Relaxed crystal structures

GdNi2Al (P63/mmc), relaxed in r2SCAN:
{"group": "P6_3/mmc", "cell": {"a": 4.131, "c": 9.089}, "sites": [["Gd", "2c", "1/3", "2/3", 0.25], ["Ni", "4f", "1/3", "2/3", 0.5556], ["Al", "2a", 0, 0, 0]]}

GdNi2Al (Pmma), relaxed in r2SCAN:
{"group": "Pmma", "cell": {"a": 5.04, "b": 3.979, "c": 6.571}, "sites": [["Gd", "2f", 0.25, 0.5, 0.7095], ["Ni", "2a", 0, 0, 0], ["Ni", "2f", 0.25, 0.5, 0.1262], ["Al", "2e", 0.25, 0, 0.3303]]}
